Relaxed point defects in Tb2Te2S (R-3m)

Each is one defect in a periodic cell, named by the atoms that it adds and removes. Nearby atoms may have rearranged, and its site needn't be the most stable one. Unless it was free, the lattice is the bulk crystal's, which may come from another functional.

Tb in place of one S atom (S9Tb21Te20, charge +3), relaxed in r2SCAN+rVV10:
50
Lattice="10.4654 -3.6253 0 -4.1862 2.4169 -10.0447 0 14.5013 0" pbc="T T T"
S 2.135 6.049 -10
S -4.165 9.64 -9.996
S 4.196 9.557 -10.034
S 0.022 9.677 -9.989
Tb 6.279 1.212 -8.396
Tb 4.188 12.072 -8.372
Tb -2.106 15.7 -8.352
Tb 2.065 1.251 -8.3
Tb -0.013 4.815 -8.283
Tb 4.191 4.837 -8.265
Tb 2.134 8.426 -8.263
Tb 6.273 8.423 -8.257
Tb -2.048 8.462 -8.289
Tb -0.01 12.073 -8.275
Te 4.191 -0.002 -6.699
Te 6.325 3.569 -6.661
Te -2.153 3.593 -6.645
Te 2.091 3.625 -6.568
Te 0.019 7.224 -6.595
Te -2.079 10.854 -6.565
Te 2.134 10.89 -6.629
Te 6.262 10.893 -6.641
Te -0.045 14.518 -6.628
Te 4.2 7.218 -6.536
Te 4.522 2.71 -3.595
Te 0.024 9.315 -3.559
Te 5.901 -0.993 -3.527
Te 8.451 2.338 -3.42
Te 2.118 5.984 -3.382
Te 6.364 6.14 -3.389
Te 4.185 9.684 -3.368
Te 2.005 13.257 -3.373
Te -0.018 2.437 -3.333
Te 8.346 9.689 -3.308
Tb 2.662 1.523 -1.884
Tb 7.791 -2.117 -1.799
Tb -0.054 11.454 -1.765
Tb -0.005 14.533 -1.805
Tb 8.336 4.725 -1.659
Tb 6.36 1.335 -1.619
Tb 0.045 4.884 -1.573
Tb 4.279 4.952 -1.62
Tb 2.144 8.347 -1.638
Tb 6.211 8.448 -1.573
Tb 4.066 12.026 -1.588
S 8.302 0.012 -0.01
S 4.189 0.075 -0.023
S 2.206 3.629 -0.038
S 2.038 10.809 -0.002
S 6.179 10.951 -0.01

Tb in place of one S atom (S9Tb21Te20, charge +5), relaxed in r2SCAN+rVV10:
50
Lattice="10.4654 -3.6253 0 -4.1862 2.4169 -10.0447 0 14.5013 0" pbc="T T T"
S 2.124 6.046 -10.017
S -4.164 9.644 -10.016
S 0.013 9.681 -10.001
Tb 6.337 1.486 -8.37
Tb 3.981 11.901 -8.355
Tb 2.104 1.265 -8.317
Tb 0.017 4.817 -8.309
Tb 4.166 4.871 -8.266
Tb 2.114 8.375 -8.268
Tb 6.266 8.391 -8.281
Tb -2.015 8.51 -8.293
Tb -0.041 12.053 -8.266
Tb -1.893 15.591 -8.254
Te 4.314 -0.072 -6.91
Te -2.197 3.584 -6.757
Te 6.258 10.943 -6.765
Te 2.089 3.618 -6.557
Te 6.333 3.693 -6.573
Te 0.009 7.201 -6.596
Te 4.197 7.233 -6.525
Te 2.053 10.83 -6.542
Te -2.087 10.865 -6.527
Te 0.074 14.465 -6.503
Te 5.844 -0.979 -3.594
Te 4.549 2.731 -3.638
Te 0.006 9.276 -3.599
Te 8.445 2.322 -3.481
Te 2.113 5.965 -3.434
Te 6.369 6.151 -3.425
Te 4.18 9.693 -3.42
Te -0.027 2.316 -3.181
Te 1.891 13.34 -3.226
Te 8.444 9.745 -3.134
Tb 7.736 -2.076 -1.866
Tb 2.701 1.55 -1.93
Tb -0.052 11.396 -1.813
Tb 6.369 1.348 -1.658
Tb 8.315 4.704 -1.694
Tb 4.279 4.977 -1.661
Tb 2.149 8.324 -1.682
Tb 0.043 4.922 -1.61
Tb 6.175 8.446 -1.612
Tb 4.048 12.008 -1.62
Tb 0.012 14.551 -1.378
S 4.191 0.065 -0.036
S 8.297 0.05 -0.017
S 2.21 3.661 -0.049
S 8.37 7.109 -0.004
S 2.057 10.785 -0.013
S 6.156 10.942 -0.012

Tb in place of one S atom (S9Tb21Te20, charge -1), relaxed in r2SCAN+rVV10:
50
Lattice="10.4654 -3.6253 0 -4.1862 2.4169 -10.0447 0 14.5013 0" pbc="T T T"
S 4.11 2.508 -10.016
S 2.116 6.034 -10.02
S 6.283 6.009 -10.018
S -1.945 6.12 -10.036
S 4.163 9.516 -10.025
S 0.04 9.686 -10.031
S -2.117 13.153 -10.034
Tb 6.282 1.24 -8.466
Tb 4.175 12.066 -8.453
Tb -2.053 8.45 -8.353
Tb -0.009 12.098 -8.362
Tb -2.099 15.679 -8.441
Tb 2.044 1.244 -8.346
Tb 0.022 4.839 -8.315
Tb 4.202 4.827 -8.322
Tb 2.136 8.441 -8.328
Tb 6.29 8.409 -8.313
Te 4.211 -0.008 -6.763
Te -2.132 3.589 -6.726
Te 6.325 3.604 -6.673
Te 2.114 10.877 -6.678
Te 6.267 10.877 -6.702
Te 2.112 3.625 -6.591
Te 0.022 7.246 -6.609
Te 4.191 7.222 -6.583
Te -2.065 10.854 -6.613
Te -0.028 14.502 -6.646
Te 6.013 -1.093 -3.492
Te 4.398 2.6 -3.507
Te 0.025 9.431 -3.489
Te 8.431 2.36 -3.39
Te 6.342 6.101 -3.382
Te -0.051 2.354 -3.324
Te 2.082 5.996 -3.349
Te 4.19 9.69 -3.35
Te 8.398 9.749 -3.294
Te 1.965 13.352 -3.33
Tb 7.955 -2.194 -1.673
Tb 2.455 1.448 -1.724
Tb 8.379 4.767 -1.665
Tb 2.128 8.404 -1.652
Tb -0.031 11.666 -1.677
Tb 6.303 1.243 -1.643
Tb 0.005 4.754 -1.601
Tb 4.251 4.902 -1.647
Tb 6.306 8.486 -1.618
Tb 4.063 12.11 -1.619
Tb -0.015 14.517 -1.347
S 4.268 0.056 0
S 6.123 10.951 0.001

Tb in place of one S atom (S9Tb21Te20, charge +2, atomic moments summing to 0.7 μB), relaxed in r2SCAN+rVV10:
50
Lattice="10.4654 -3.6253 0 -4.1862 2.4169 -10.0447 0 14.5013 0" pbc="T T T"
S 4.061 9.466 -10.043
S 0.008 9.668 -10.031
S -2.023 13.118 -10.036
Tb 6.337 1.706 -8.463
Tb 3.782 11.786 -8.402
Tb -1.655 15.464 -8.361
Tb 2.144 1.288 -8.322
Tb 0.068 4.857 -8.349
Tb 4.146 4.903 -8.335
Tb 2.058 8.358 -8.325
Tb 6.271 8.359 -8.333
Tb -2.022 8.541 -8.316
Tb -0.034 12.004 -8.294
Te 4.455 -0.14 -7.162
Te -2.262 3.513 -7.073
Te 6.297 11.053 -7.069
Te 2.102 3.643 -6.569
Te 6.292 3.819 -6.554
Te -0.035 7.195 -6.577
Te 4.179 7.265 -6.57
Te 1.96 10.701 -6.49
Te -2.13 10.903 -6.53
Te 0.23 14.391 -6.49
Te 6.049 -1.102 -3.555
Te 4.322 2.59 -3.56
Te 8.412 2.389 -3.52
Te 2.101 6.028 -3.477
Te 6.315 6.098 -3.472
Te -0.012 9.472 -3.497
Te 4.176 9.65 -3.477
Te -0.015 2.231 -2.961
Te 8.539 9.776 -2.981
Te 1.827 13.429 -2.897
Tb 6.317 1.287 -1.755
Tb 7.929 -2.18 -1.682
Tb 8.303 4.751 -1.734
Tb 0.01 4.935 -1.716
Tb 4.223 4.933 -1.724
Tb 2.132 8.389 -1.713
Tb 6.211 8.435 -1.699
Tb 4.132 12.005 -1.723
Tb 2.507 1.498 -1.646
Tb -0.057 11.589 -1.591
Tb 0.002 0.004 -0.004
S 4.361 0.018 -0.003
S 8.3 0.174 -0.011
S 6.273 3.623 -0.019
S 2.222 3.824 -0.007
S 0 7.25 -0.002
S 6.104 10.853 0.001

Tb in place of one S atom (S9Tb21Te20, charge +4, atomic moments summing to 0.5 μB), loosely relaxed in r2SCAN+rVV10:
50
Lattice="10.4654 -3.6253 0 -4.1862 2.4169 -10.0447 0 14.5013 0" pbc="T T T"
S 6.298 6.008 -9.996
S 2.127 6.056 -9.994
S 0.029 9.678 -9.99
Tb 6.294 1.303 -8.36
Tb 2.08 1.257 -8.314
Tb -0.008 4.811 -8.289
Tb 4.177 4.854 -8.261
Tb 2.134 8.41 -8.253
Tb 6.267 8.413 -8.261
Tb -2.036 8.481 -8.289
Tb 4.115 12.015 -8.339
Tb -0.026 12.065 -8.273
Tb -2.034 15.66 -8.304
Te 4.209 -0.014 -6.745
Te -2.158 3.592 -6.666
Te 6.264 10.904 -6.658
Te 2.083 3.613 -6.573
Te 6.322 3.611 -6.624
Te 0.017 7.216 -6.597
Te -2.08 10.863 -6.552
Te 2.099 10.874 -6.589
Te -0.002 14.504 -6.587
Te 4.204 7.22 -6.525
Te 4.546 2.732 -3.613
Te 0.016 9.288 -3.572
Te 5.874 -0.969 -3.537
Te 8.453 2.317 -3.431
Te 2.124 5.961 -3.39
Te 6.374 6.159 -3.375
Te 4.184 9.693 -3.37
Te 1.96 13.279 -3.357
Te -0.019 2.399 -3.313
Te 8.379 9.707 -3.281
Tb 7.764 -2.101 -1.854
Tb 2.687 1.535 -1.943
Tb -0.055 11.427 -1.816
Tb 8.327 4.705 -1.663
Tb 0 14.539 -1.72
Tb 6.368 1.351 -1.616
Tb 0.052 4.887 -1.586
Tb 4.281 4.963 -1.626
Tb 2.148 8.326 -1.645
Tb 6.21 8.461 -1.578
Tb 4.046 12.027 -1.598
S 8.311 0.005 -0.019
S 4.169 0.079 -0.038
S 2.201 3.62 -0.047
S 8.39 7.139 -0.001
S 2.03 10.807 -0.011
S 6.188 10.958 -0.016

Tb in place of one Te atom (S10Tb21Te19, charge +3), loosely relaxed in r2SCAN+rVV10:
50
Lattice="10.4654 -3.6253 0 -4.1862 2.4169 -10.0447 0 14.5013 0" pbc="T T T"
S 6.248 -1.189 -10.008
S -2.112 6.01 -10.009
S 2.088 5.989 -10.027
S -2.082 13.366 -10.038
S -0.021 2.419 -9.947
S 4.194 2.404 -9.942
S 2.12 13.299 -9.945
Tb 6.285 8.368 -8.416
Tb 4.139 12.029 -8.36
Tb -2.04 15.679 -8.357
Tb 2.084 1.224 -8.26
Tb 6.301 1.277 -8.334
Tb 4.208 4.838 -8.288
Tb 0.078 4.869 -8.336
Tb -2.064 8.469 -8.333
Tb 2.106 8.45 -8.345
Tb 0.001 12.055 -8.308
Te 2.106 3.62 -6.569
Te 6.308 3.628 -6.594
Te -2.037 3.651 -6.576
Te 0.021 7.246 -6.619
Te 4.211 7.276 -6.629
Te 2.098 10.846 -6.606
Te 6.285 10.772 -6.63
Te -2.113 10.878 -6.625
Te -0.006 14.486 -6.588
Te 4.255 -0.062 -6.511
Tb 6.459 -1.38 -4.811
Te 4.215 2.337 -3.371
Te 8.273 2.319 -3.388
Te -0.16 2.42 -3.379
Te 2.074 6.043 -3.405
Te 6.268 6.075 -3.406
Te -0.023 9.706 -3.418
Te 4.242 9.837 -3.399
Te 8.296 9.85 -3.414
Te 2.198 13.319 -3.378
Tb -0.022 12.134 -1.75
Tb 2.046 1.24 -1.685
Tb -0.02 4.849 -1.671
Tb 4.184 4.834 -1.714
Tb 8.363 4.821 -1.738
Tb 2.105 8.475 -1.741
Tb 6.263 8.472 -1.681
Tb 6.262 1.194 -1.552
Tb 4.19 12.12 -1.551
Tb 8.358 -2.408 -1.489
S 0.011 7.265 -0.019
S 4.187 7.263 -0.024
S 8.395 7.278 -0.012

Tb in place of one Te atom (S10Tb21Te19, charge +5), loosely relaxed in r2SCAN+rVV10:
50
Lattice="10.4654 -3.6253 0 -4.1862 2.4169 -10.0447 0 14.5013 0" pbc="T T T"
S 0.023 2.395 -9.999
S 4.151 2.369 -10.003
S -2.078 6.009 -9.983
S 2.086 6.091 -9.977
S -2.157 13.291 -10.018
S 2.132 13.367 -10.025
S -4.131 16.886 -9.986
Tb 6.243 8.311 -8.417
Tb 4.128 12.01 -8.402
Tb 2.04 1.253 -8.299
Tb 6.327 1.308 -8.341
Tb 0.055 4.937 -8.259
Tb -2.066 8.474 -8.327
Tb 2.098 8.496 -8.32
Tb -0.02 12.025 -8.277
Tb -2.03 15.665 -8.334
Tb 4.214 4.856 -8.239
Te 6.279 10.745 -6.652
Te 4.185 -0.017 -6.588
Te 2.09 3.62 -6.562
Te 6.313 3.614 -6.576
Te 0.022 7.296 -6.572
Te 4.185 7.276 -6.591
Te -2.137 10.884 -6.607
Te 2.124 10.894 -6.589
Te -0.003 14.479 -6.585
Te -2.074 3.615 -6.539
Tb 6.241 -1.365 -5.052
Te -0.017 9.671 -3.475
Te 4.298 2.329 -3.381
Te 8.26 2.289 -3.376
Te -0.078 2.39 -3.358
Te 2.062 6.013 -3.439
Te 6.267 6.092 -3.432
Te 4.244 9.86 -3.417
Te 8.308 9.885 -3.426
Te 2.281 13.292 -3.385
Tb 8.367 4.857 -1.758
Tb 2.077 8.425 -1.763
Tb -0.024 12.079 -1.807
Tb 2.159 1.226 -1.678
Tb -0.011 4.833 -1.67
Tb 4.178 4.885 -1.724
Tb 6.262 8.477 -1.71
Tb 8.616 -2.515 -1.403
Tb 6.285 1.458 -1.396
Tb 3.994 11.958 -1.411
S 0.005 7.249 -0.019
S 4.189 7.269 -0.019
S 8.399 7.281 -0.029

Tb in place of one Te atom (S10Tb21Te19, charge +4, atomic moments summing to 0.5 μB), loosely relaxed in r2SCAN+rVV10:
50
Lattice="10.4654 -3.6253 0 -4.1862 2.4169 -10.0447 0 14.5013 0" pbc="T T T"
S 6.281 -1.21 -10.005
S -0.003 2.411 -9.969
S 4.167 2.384 -9.973
S -2.093 6.007 -9.994
S 2.084 6.026 -10.005
S -2.109 13.332 -10.03
S 2.127 13.337 -9.986
Tb 6.266 8.345 -8.404
Tb 4.132 12.018 -8.387
Tb 2.051 1.244 -8.275
Tb 6.309 1.293 -8.345
Tb 4.207 4.849 -8.266
Tb 0.057 4.897 -8.292
Tb -2.065 8.471 -8.33
Tb 2.101 8.469 -8.335
Tb -0.006 12.044 -8.299
Tb -2.043 15.676 -8.341
Te 4.202 -0.031 -6.564
Te 2.096 3.624 -6.562
Te 6.307 3.619 -6.591
Te 0.02 7.267 -6.594
Te 4.197 7.274 -6.609
Te 6.279 10.777 -6.627
Te -2.117 10.882 -6.617
Te 2.11 10.867 -6.604
Te -0.012 14.481 -6.588
Te -2.075 3.627 -6.549
Tb 6.286 -1.339 -4.91
Te 4.258 2.328 -3.381
Te 8.277 2.31 -3.384
Te -0.105 2.408 -3.37
Te 2.075 6.028 -3.417
Te 6.274 6.078 -3.417
Te -0.016 9.682 -3.441
Te 4.252 9.847 -3.409
Te 8.321 9.845 -3.419
Te 2.247 13.307 -3.389
Tb -0.009 12.101 -1.775
Tb 2.103 1.231 -1.682
Tb -0.009 4.84 -1.671
Tb 8.369 4.835 -1.74
Tb 4.189 4.854 -1.718
Tb 2.098 8.453 -1.748
Tb 6.271 8.471 -1.699
Tb 8.486 -2.463 -1.469
Tb 6.279 1.323 -1.483
Tb 4.099 12.041 -1.484
S 0.012 7.262 -0.014
S 4.192 7.26 -0.02
S 8.404 7.277 -0.015
